Relaxed structures from a DFT study of NbCp(CO)4 adsorbed on Si-terminated NbSi2(10-12)

They can include metastable forms and reference structures, such as a clean host or a free molecule. Learned potentials proposed many of the starting structures, and made any amorphous part.

A slab (C9H5Nb37O4Si80), relaxed in rev-vdW-DF2 with the first 60 atoms held:
135
Lattice="14.3393 0 0 -1.4309 14.2677 0 0 0 25" pbc="T T F"
Si 10.837 1.617 6
Si 6.56 2.243 6.037
Si -0.275 5.184 6
Si 9.787 5.81 6.037
Si 2.952 8.751 6
Si 13.014 9.377 6.037
Si 6.179 12.318 6
Si 1.902 12.944 6.037
Si 13.782 0.504 6.487
Si 2.67 4.071 6.487
Si 5.897 7.638 6.487
Si 9.124 11.205 6.487
Nb 8.364 0.541 6.881
Si 4.105 1.081 6.863
Nb 11.592 4.108 6.881
Si 7.332 4.648 6.863
Nb 0.479 7.675 6.881
Si 10.559 8.215 6.863
Nb 3.706 11.241 6.881
Si -0.553 11.782 6.863
Nb 0.284 2.986 7.313
Nb 3.511 6.553 7.313
Nb 6.738 10.12 7.313
Nb 9.965 13.687 7.313
Nb 1.702 0.082 7.744
Nb 4.929 3.648 7.744
Nb 8.156 7.215 7.744
Nb 11.384 10.782 7.744
Si 9.119 3.031 7.763
Si 12.346 6.598 7.763
Si 1.234 10.165 7.763
Si 4.461 13.732 7.763
Si 12.238 1.901 8.138
Si 1.126 5.468 8.138
Si 4.353 9.035 8.138
Si 7.58 12.602 8.138
Si 6.803 2.023 8.588
Si 2.526 2.649 8.626
Si 10.03 5.59 8.588
Si 5.753 6.216 8.626
Si 13.257 9.157 8.588
Si 8.981 9.783 8.626
Si 2.145 12.724 8.588
Si 12.208 13.35 8.626
Si 9.748 0.911 9.076
Si 12.975 4.478 9.076
Si 1.863 8.045 9.076
Si 5.09 11.611 9.076
Nb 4.331 0.947 9.47
Si 0.071 1.487 9.451
Nb 7.558 4.514 9.47
Si 3.298 5.054 9.451
Nb 10.785 8.081 9.47
Si 6.525 8.621 9.451
Nb -0.327 11.648 9.47
Si 9.753 12.188 9.451
Nb 10.589 3.393 9.901
Nb -0.523 6.959 9.901
Nb 2.704 10.526 9.901
Nb 5.931 14.093 9.901
Nb 11.998 0.5 10.328
Si 5.104 3.439 10.308
Nb 0.888 4.051 10.332
Si 8.32 7 10.314
Nb 4.119 7.626 10.306
Si 11.537 10.555 10.316
Nb 7.35 11.197 10.315
Si 0.41 14.125 10.33
Si 8.222 2.31 10.737
Si 11.446 5.871 10.706
Si 0.34 9.433 10.711
Si 3.582 12.965 10.687
Si 2.78 2.456 11.107
Si 12.848 3.091 11.21
Si 5.984 6.012 11.223
Si 1.706 6.618 11.175
Si 9.183 9.558 11.244
Si 4.962 10.183 11.173
Si 12.422 13.124 11.201
Si 8.175 13.778 11.182
Si 5.692 1.344 11.702
Si 8.944 4.911 11.684
Si 12.166 8.452 11.697
Si 1.04 12.059 11.727
Nb 3.572 4.988 11.993
Nb 6.767 8.502 12.045
Nb 9.984 12.08 12.036
Nb 0.343 1.373 12.073
Si 10.431 1.901 12.199
Si 13.642 5.439 12.244
Si 2.581 9.027 12.197
Si 5.811 12.582 12.2
Nb 6.603 3.79 12.374
Nb 9.812 7.342 12.402
Nb 13.039 10.894 12.385
Nb 3.259 0.299 12.495
Nb 3.307 11.533 12.838
Nb 11.172 4.449 12.856
Si 4.424 7.372 12.943
Nb 0.08 8.02 12.872
Si 12.371 0.129 12.978
Nb 7.931 0.898 12.963
Si 1.341 4.115 12.954
Si 7.625 10.9 12.95
Si 7.422 6.185 13.212
Si 10.658 9.765 13.2
Si 4.278 2.844 13.304
Si -0.608 13.287 13.253
Si 12.605 2.453 13.573
Si 8.902 3.354 13.6
Si 2.031 6.53 13.604
Si 12.139 6.884 13.615
Si 4.944 9.742 13.578
Si 1.028 10.41 13.6
Si 8.159 13.263 13.553
Si 4.08 13.877 13.557
C 2.584 1.788 13.834
O 1.382 2.511 13.816
C 6.287 0.776 14.797
O 7.452 0.996 15.194
Nb 4.067 1.419 15.544
H 1.717 12.679 15.575
C 3.046 3.19 15.913
C 5.568 2.75 16.102
O 2.482 4.167 16.163
C 1.88 13.483 16.29
H 1.309 0.224 16.378
O 6.395 3.47 16.461
C 2.34 0.164 16.722
H 4.026 13.196 16.874
C 3.098 13.752 16.98
C 2.962 1.018 17.675
C 4.318 0.605 17.826
H 2.483 1.832 18.213
H 5.052 1.052 18.492

A slab (C9H5Nb37O4Si80), relaxed in rev-vdW-DF2 with the first 60 atoms held:
135
Lattice="14.3393 0 0 -1.4309 14.2677 0 0 0 25" pbc="T T F"
Si 10.837 1.617 6
Si 6.56 2.243 6.037
Si -0.275 5.184 6
Si 9.787 5.81 6.037
Si 2.952 8.751 6
Si 13.014 9.377 6.037
Si 6.179 12.318 6
Si 1.902 12.944 6.037
Si 13.782 0.504 6.487
Si 2.67 4.071 6.487
Si 5.897 7.638 6.487
Si 9.124 11.205 6.487
Nb 8.364 0.541 6.881
Si 4.105 1.081 6.863
Nb 11.592 4.108 6.881
Si 7.332 4.648 6.863
Nb 0.479 7.675 6.881
Si 10.559 8.215 6.863
Nb 3.706 11.241 6.881
Si -0.553 11.782 6.863
Nb 0.284 2.986 7.313
Nb 3.511 6.553 7.313
Nb 6.738 10.12 7.313
Nb 9.965 13.687 7.313
Nb 1.702 0.082 7.744
Nb 4.929 3.648 7.744
Nb 8.156 7.215 7.744
Nb 11.384 10.782 7.744
Si 9.119 3.031 7.763
Si 12.346 6.598 7.763
Si 1.234 10.165 7.763
Si 4.461 13.732 7.763
Si 12.238 1.901 8.138
Si 1.126 5.468 8.138
Si 4.353 9.035 8.138
Si 7.58 12.602 8.138
Si 6.803 2.023 8.588
Si 2.526 2.649 8.626
Si 10.03 5.59 8.588
Si 5.753 6.216 8.626
Si 13.257 9.157 8.588
Si 8.981 9.783 8.626
Si 2.145 12.724 8.588
Si 12.208 13.35 8.626
Si 9.748 0.911 9.076
Si 12.975 4.478 9.076
Si 1.863 8.045 9.076
Si 5.09 11.611 9.076
Nb 4.331 0.947 9.47
Si 0.071 1.487 9.451
Nb 7.558 4.514 9.47
Si 3.298 5.054 9.451
Nb 10.785 8.081 9.47
Si 6.525 8.621 9.451
Nb -0.327 11.648 9.47
Si 9.753 12.188 9.451
Nb 10.589 3.393 9.901
Nb -0.523 6.959 9.901
Nb 2.704 10.526 9.901
Nb 5.931 14.093 9.901
Nb 12.009 0.499 10.298
Si 5.081 3.418 10.317
Nb 0.894 4.059 10.305
Si 8.315 6.993 10.341
Nb 4.122 7.637 10.319
Si 11.558 10.566 10.31
Nb 7.352 11.194 10.335
Si 0.435 14.13 10.318
Si 8.225 2.285 10.7
Si 11.455 5.859 10.707
Si 0.329 9.427 10.697
Si 3.551 13.013 10.701
Si 12.845 3.061 11.165
Si 1.719 6.623 11.173
Si 9.172 9.565 11.243
Si 4.958 10.222 11.206
Si 12.428 13.139 11.222
Si 8.171 13.756 11.153
Si 2.721 2.423 11.255
Si 5.937 5.995 11.283
Si 5.696 1.3 11.707
Si 8.944 4.878 11.69
Si 12.151 8.423 11.729
Si 1.05 12.038 11.698
Nb 0.302 1.373 12.042
Nb 3.532 4.939 12.047
Nb 10.004 12.107 12.01
Si 2.479 9.004 12.126
Si 10.484 1.898 12.19
Si 13.708 5.442 12.182
Nb 6.747 8.516 12.153
Si 5.756 12.588 12.186
Nb 3.349 0.203 12.412
Nb 6.594 3.723 12.377
Nb 13.07 10.912 12.366
Nb 9.791 7.352 12.536
Nb 11.206 4.431 12.849
Nb 3.278 11.576 12.81
Si 12.306 0.279 12.926
Nb 7.965 0.888 12.862
Si 1.166 3.794 12.945
Si 4.28 7.352 12.948
Nb 0.063 8.008 12.859
Si 7.73 11.244 12.995
Si 10.788 9.941 13.145
Si 4.21 2.627 13.204
Si -0.472 13.329 13.203
Si 7.411 6.079 13.267
Si 12.882 2.672 13.576
Si 8.922 3.252 13.576
Si 1.702 6.177 13.579
Si 12.196 6.768 13.632
Si 1.036 10.414 13.591
Si 8.528 13.721 13.583
Si 4.261 13.98 13.605
Si 4.672 9.588 13.671
C 6.847 9.791 13.884
C 9.914 8.396 14.355
O 10.583 9.459 14.813
O 5.888 10.079 14.822
Nb 8.229 7.368 15.365
H 10.334 5.115 15.531
C 6.143 7.28 15.681
O 5.038 7.177 16
C 8.178 9.344 16.067
H 7.831 4.399 16.238
C 9.683 5.664 16.206
C 8.364 5.283 16.581
O 8.267 10.362 16.598
H 10.961 7.407 16.825
C 10.019 6.869 16.893
C 7.886 6.254 17.51
C 8.907 7.225 17.704
H 6.922 6.241 18.011
H 8.847 8.084 18.367

A slab (C9H5Nb37O4Si80), relaxed in rev-vdW-DF2 with the first 60 atoms held:
135
Lattice="14.3393 0 0 -1.4309 14.2677 0 0 0 25" pbc="T T F"
Si 10.837 1.617 6
Si 6.56 2.243 6.037
Si -0.275 5.184 6
Si 9.787 5.81 6.037
Si 2.952 8.751 6
Si 13.014 9.377 6.037
Si 6.179 12.318 6
Si 1.902 12.944 6.037
Si 13.782 0.504 6.487
Si 2.67 4.071 6.487
Si 5.897 7.638 6.487
Si 9.124 11.205 6.487
Nb 8.364 0.541 6.881
Si 4.105 1.081 6.863
Nb 11.592 4.108 6.881
Si 7.332 4.648 6.863
Nb 0.479 7.675 6.881
Si 10.559 8.215 6.863
Nb 3.706 11.241 6.881
Si -0.553 11.782 6.863
Nb 0.284 2.986 7.313
Nb 3.511 6.553 7.313
Nb 6.738 10.12 7.313
Nb 9.965 13.687 7.313
Nb 1.702 0.082 7.744
Nb 4.929 3.648 7.744
Nb 8.156 7.215 7.744
Nb 11.384 10.782 7.744
Si 9.119 3.031 7.763
Si 12.346 6.598 7.763
Si 1.234 10.165 7.763
Si 4.461 13.732 7.763
Si 12.238 1.901 8.138
Si 1.126 5.468 8.138
Si 4.353 9.035 8.138
Si 7.58 12.602 8.138
Si 6.803 2.023 8.588
Si 2.526 2.649 8.626
Si 10.03 5.59 8.588
Si 5.753 6.216 8.626
Si 13.257 9.157 8.588
Si 8.981 9.783 8.626
Si 2.145 12.724 8.588
Si 12.208 13.35 8.626
Si 9.748 0.911 9.076
Si 12.975 4.478 9.076
Si 1.863 8.045 9.076
Si 5.09 11.611 9.076
Nb 4.331 0.947 9.47
Si 0.071 1.487 9.451
Nb 7.558 4.514 9.47
Si 3.298 5.054 9.451
Nb 10.785 8.081 9.47
Si 6.525 8.621 9.451
Nb -0.327 11.648 9.47
Si 9.753 12.188 9.451
Nb 10.589 3.393 9.901
Nb -0.523 6.959 9.901
Nb 2.704 10.526 9.901
Nb 5.931 14.093 9.901
Nb 12.006 0.495 10.313
Si 5.087 3.424 10.318
Nb 0.899 4.059 10.308
Si 8.306 6.989 10.312
Nb 4.117 7.633 10.31
Si 11.547 10.573 10.348
Nb 7.343 11.196 10.294
Si 0.427 14.131 10.327
Si 8.225 2.304 10.708
Si 11.457 5.855 10.711
Si 0.348 9.442 10.73
Si 3.564 13.004 10.7
Si 12.835 3.072 11.188
Si 5.942 5.987 11.221
Si 1.722 6.619 11.161
Si 9.164 9.564 11.219
Si 4.95 10.206 11.173
Si 8.177 13.765 11.173
Si 2.729 2.429 11.258
Si 12.376 13.091 11.254
Si 12.198 8.442 11.613
Si 5.721 1.326 11.695
Si 8.945 4.902 11.716
Si 1.067 12.001 11.697
Nb 0.301 1.391 12.029
Nb 3.542 4.939 12.028
Nb 6.761 8.523 12.029
Nb 9.967 12.06 12.037
Si 10.457 1.896 12.218
Si 13.686 5.469 12.247
Si 2.598 9.012 12.204
Si 5.806 12.604 12.208
Nb 3.377 0.203 12.407
Nb 6.595 3.774 12.4
Nb 9.816 7.362 12.392
Nb 13.018 10.885 12.576
Nb 7.968 0.887 12.862
Si 1.147 3.79 12.945
Nb 11.203 4.44 12.861
Si 4.411 7.37 12.943
Si 7.584 10.943 12.921
Nb 3.322 11.595 12.862
Si 12.261 0.173 12.964
Nb 0.106 8.039 12.959
Si -0.395 13.42 13.109
Si 4.227 2.636 13.2
Si 7.38 6.22 13.163
Si 10.576 9.788 13.316
Si 1.786 6.159 13.539
Si 12.753 2.534 13.578
Si 8.934 3.293 13.61
Si 12.013 6.872 13.646
Si 4.953 9.759 13.573
Si 1.137 10.434 13.597
Si 8.156 13.316 13.577
Si 4.279 14.016 13.607
C 12.249 9.683 14.414
C 12.872 8.348 14.648
O 12.882 10.813 14.713
O -0.219 8.28 15.092
H 9.01 5.809 15.235
Nb 10.73 8.437 15.696
C 9.671 10.216 15.817
C 9.364 6.438 16.046
O 9.059 11.167 16.078
H 7.733 7.956 16.284
H 11.304 5.448 16.566
C 8.695 7.562 16.603
C 10.575 6.231 16.765
C 12.022 9.417 17
C 9.496 8.046 17.688
C 10.652 7.207 17.787
O 12.681 9.966 17.767
H 9.246 8.867 18.355
H 11.44 7.29 18.531

A slab (C9H5Nb37O4Si80), relaxed in rev-vdW-DF2 with the first 60 atoms held:
135
Lattice="14.3393 0 0 -1.4309 14.2677 0 0 0 25" pbc="T T F"
Si 10.837 1.617 6
Si 6.56 2.243 6.037
Si -0.275 5.184 6
Si 9.787 5.81 6.037
Si 2.952 8.751 6
Si 13.014 9.377 6.037
Si 6.179 12.318 6
Si 1.902 12.944 6.037
Si 13.782 0.504 6.487
Si 2.67 4.071 6.487
Si 5.897 7.638 6.487
Si 9.124 11.205 6.487
Nb 8.364 0.541 6.881
Si 4.105 1.081 6.863
Nb 11.592 4.108 6.881
Si 7.332 4.648 6.863
Nb 0.479 7.675 6.881
Si 10.559 8.215 6.863
Nb 3.706 11.241 6.881
Si -0.553 11.782 6.863
Nb 0.284 2.986 7.313
Nb 3.511 6.553 7.313
Nb 6.738 10.12 7.313
Nb 9.965 13.687 7.313
Nb 1.702 0.082 7.744
Nb 4.929 3.648 7.744
Nb 8.156 7.215 7.744
Nb 11.384 10.782 7.744
Si 9.119 3.031 7.763
Si 12.346 6.598 7.763
Si 1.234 10.165 7.763
Si 4.461 13.732 7.763
Si 12.238 1.901 8.138
Si 1.126 5.468 8.138
Si 4.353 9.035 8.138
Si 7.58 12.602 8.138
Si 6.803 2.023 8.588
Si 2.526 2.649 8.626
Si 10.03 5.59 8.588
Si 5.753 6.216 8.626
Si 13.257 9.157 8.588
Si 8.981 9.783 8.626
Si 2.145 12.724 8.588
Si 12.208 13.35 8.626
Si 9.748 0.911 9.076
Si 12.975 4.478 9.076
Si 1.863 8.045 9.076
Si 5.09 11.611 9.076
Nb 4.331 0.947 9.47
Si 0.071 1.487 9.451
Nb 7.558 4.514 9.47
Si 3.298 5.054 9.451
Nb 10.785 8.081 9.47
Si 6.525 8.621 9.451
Nb -0.327 11.648 9.47
Si 9.753 12.188 9.451
Nb 10.589 3.393 9.901
Nb -0.523 6.959 9.901
Nb 2.704 10.526 9.901
Nb 5.931 14.093 9.901
Nb 12 0.481 10.316
Si 5.106 3.436 10.317
Nb 0.888 4.048 10.338
Si 8.318 6.994 10.318
Nb 4.126 7.634 10.299
Si 11.537 10.553 10.317
Nb 7.346 11.194 10.303
Si 0.429 14.13 10.351
Si 8.216 2.303 10.705
Si 11.448 5.864 10.706
Si 0.348 9.425 10.707
Si 3.575 13.004 10.711
Si 1.717 6.602 11.129
Si 12.469 13.139 11.133
Si 2.735 2.433 11.246
Si 12.848 3.066 11.206
Si 5.963 5.998 11.233
Si 4.951 10.199 11.168
Si 8.179 13.74 11.162
Si 9.173 9.568 11.254
Si 5.689 1.3 11.744
Si 8.928 4.898 11.713
Si 12.16 8.447 11.703
Si 1.057 11.994 11.665
Nb 3.547 4.975 12.02
Nb 6.758 8.519 12.042
Nb 0.327 1.341 12.124
Si 10.385 1.922 12.142
Nb 10.01 12.075 12.066
Si 13.676 5.466 12.212
Si 2.581 9.047 12.22
Si 5.814 12.591 12.198
Nb 6.584 3.77 12.399
Nb 9.804 7.333 12.403
Nb 13.029 10.88 12.393
Nb 3.348 0.188 12.464
Nb 11.189 4.444 12.841
Si 12.234 0.27 12.946
Nb 7.964 0.889 12.859
Si 4.414 7.441 12.927
Nb 0.082 8.039 12.861
Si 7.645 10.968 12.939
Nb 3.314 11.588 12.859
Si 1.262 3.9 12.973
Si 4.171 2.745 13.201
Si 7.402 6.199 13.209
Si 10.651 9.731 13.208
Si 2.029 6.551 13.52
Si 12.811 13.219 13.521
Si 12.744 2.55 13.649
Si 8.916 3.304 13.609
Si 12.142 6.846 13.606
Si 5.021 9.841 13.579
Si 1.031 10.436 13.612
Si 8.25 13.398 13.572
Si 4.325 13.938 13.621
C 1.274 0.361 13.886
O 1.008 14.061 14.234
C 3.298 2.463 15.016
H -0.137 5.446 15.207
Nb 0.752 2.375 15.311
C 13.44 1.154 15.778
C 0.177 4.692 15.925
O 3.992 2.49 15.986
H 2.404 4.963 16.006
O 12.609 0.541 16.304
C 1.609 0.813 16.412
C 1.512 4.448 16.357
H 12.575 3.777 16.538
C 13.658 3.814 16.636
O 2.019 0 17.111
C 1.48 3.426 17.343
C 0.12 3.032 17.523
H 2.345 3.026 17.866
H 14.095 2.299 18.238

A slab (C9H5Nb37O4Si80), relaxed in rev-vdW-DF2 with the first 60 atoms held:
135
Lattice="14.3393 0 0 -1.4309 14.2677 0 0 0 25" pbc="T T F"
Si 10.837 1.617 6
Si 6.56 2.243 6.037
Si -0.275 5.184 6
Si 9.787 5.81 6.037
Si 2.952 8.751 6
Si 13.014 9.377 6.037
Si 6.179 12.318 6
Si 1.902 12.944 6.037
Si 13.782 0.504 6.487
Si 2.67 4.071 6.487
Si 5.897 7.638 6.487
Si 9.124 11.205 6.487
Nb 8.364 0.541 6.881
Si 4.105 1.081 6.863
Nb 11.592 4.108 6.881
Si 7.332 4.648 6.863
Nb 0.479 7.675 6.881
Si 10.559 8.215 6.863
Nb 3.706 11.241 6.881
Si -0.553 11.782 6.863
Nb 0.284 2.986 7.313
Nb 3.511 6.553 7.313
Nb 6.738 10.12 7.313
Nb 9.965 13.687 7.313
Nb 1.702 0.082 7.744
Nb 4.929 3.648 7.744
Nb 8.156 7.215 7.744
Nb 11.384 10.782 7.744
Si 9.119 3.031 7.763
Si 12.346 6.598 7.763
Si 1.234 10.165 7.763
Si 4.461 13.732 7.763
Si 12.238 1.901 8.138
Si 1.126 5.468 8.138
Si 4.353 9.035 8.138
Si 7.58 12.602 8.138
Si 6.803 2.023 8.588
Si 2.526 2.649 8.626
Si 10.03 5.59 8.588
Si 5.753 6.216 8.626
Si 13.257 9.157 8.588
Si 8.981 9.783 8.626
Si 2.145 12.724 8.588
Si 12.208 13.35 8.626
Si 9.748 0.911 9.076
Si 12.975 4.478 9.076
Si 1.863 8.045 9.076
Si 5.09 11.611 9.076
Nb 4.331 0.947 9.47
Si 0.071 1.487 9.451
Nb 7.558 4.514 9.47
Si 3.298 5.054 9.451
Nb 10.785 8.081 9.47
Si 6.525 8.621 9.451
Nb -0.327 11.648 9.47
Si 9.753 12.188 9.451
Nb 10.589 3.393 9.901
Nb -0.523 6.959 9.901
Nb 2.704 10.526 9.901
Nb 5.931 14.093 9.901
Nb 12.007 0.494 10.312
Si 5.083 3.423 10.322
Nb 0.898 4.053 10.31
Si 8.32 7.007 10.338
Nb 4.114 7.635 10.31
Si 11.539 10.586 10.308
Nb 7.348 11.195 10.296
Si 0.429 14.135 10.318
Si 8.217 2.305 10.712
Si 11.437 5.848 10.718
Si 0.345 9.449 10.726
Si 3.561 13.009 10.703
Si 2.74 2.429 11.244
Si 12.844 3.064 11.186
Si 5.951 5.99 11.201
Si 1.723 6.641 11.174
Si 4.949 10.203 11.177
Si 12.415 13.14 11.233
Si 8.182 13.746 11.168
Si 9.175 9.564 11.28
Si 5.701 1.331 11.71
Si 8.916 4.893 11.671
Si 12.162 8.503 11.671
Si 1.066 12.051 11.667
Nb 0.316 1.382 12.036
Nb 3.537 4.951 12.032
Nb 6.75 8.512 12.033
Nb 9.997 12.07 12.039
Si 10.504 1.841 12.194
Si 13.785 5.403 12.179
Si 2.569 9.046 12.224
Si 5.795 12.587 12.201
Nb 3.356 0.211 12.407
Nb 6.572 3.788 12.417
Nb 13.047 10.929 12.378
Nb 9.826 7.303 12.547
Nb 7.954 0.827 12.85
Nb 11.158 4.429 12.918
Si 4.39 7.366 12.943
Nb 0.08 8.06 12.95
Si 7.602 10.921 12.913
Nb 3.301 11.591 12.855
Si 12.32 0.163 12.97
Si 1.223 3.767 12.965
Si 4.192 2.637 13.22
Si 7.295 6.229 13.222
Si -0.456 13.339 13.197
Si 10.699 9.805 13.268
Si 8.865 3.137 13.45
Si 12.202 6.742 13.425
Si 12.785 2.529 13.571
Si 1.79 6.188 13.564
Si 4.892 9.726 13.577
Si 1.025 10.542 13.592
Si 8.157 13.283 13.574
Si 4.255 13.99 13.6
C 9.976 6.128 14.244
C 12.827 7.957 14.775
O 10.079 5.117 14.942
H 7.7 9.045 15.004
O -0.332 8.165 15.158
Nb 10.712 8.304 15.615
C 8.324 8.824 15.865
C 11.859 9.97 15.946
H 8.025 6.621 16.133
O 12.512 10.898 16.173
H 9.15 10.837 16.409
C 8.49 7.547 16.464
C 9.1 9.767 16.597
C 11.97 7.233 16.881
O 12.661 6.671 17.615
C 9.372 7.687 17.562
C 9.76 9.062 17.654
H 9.675 6.892 18.239
H 10.389 9.498 18.425
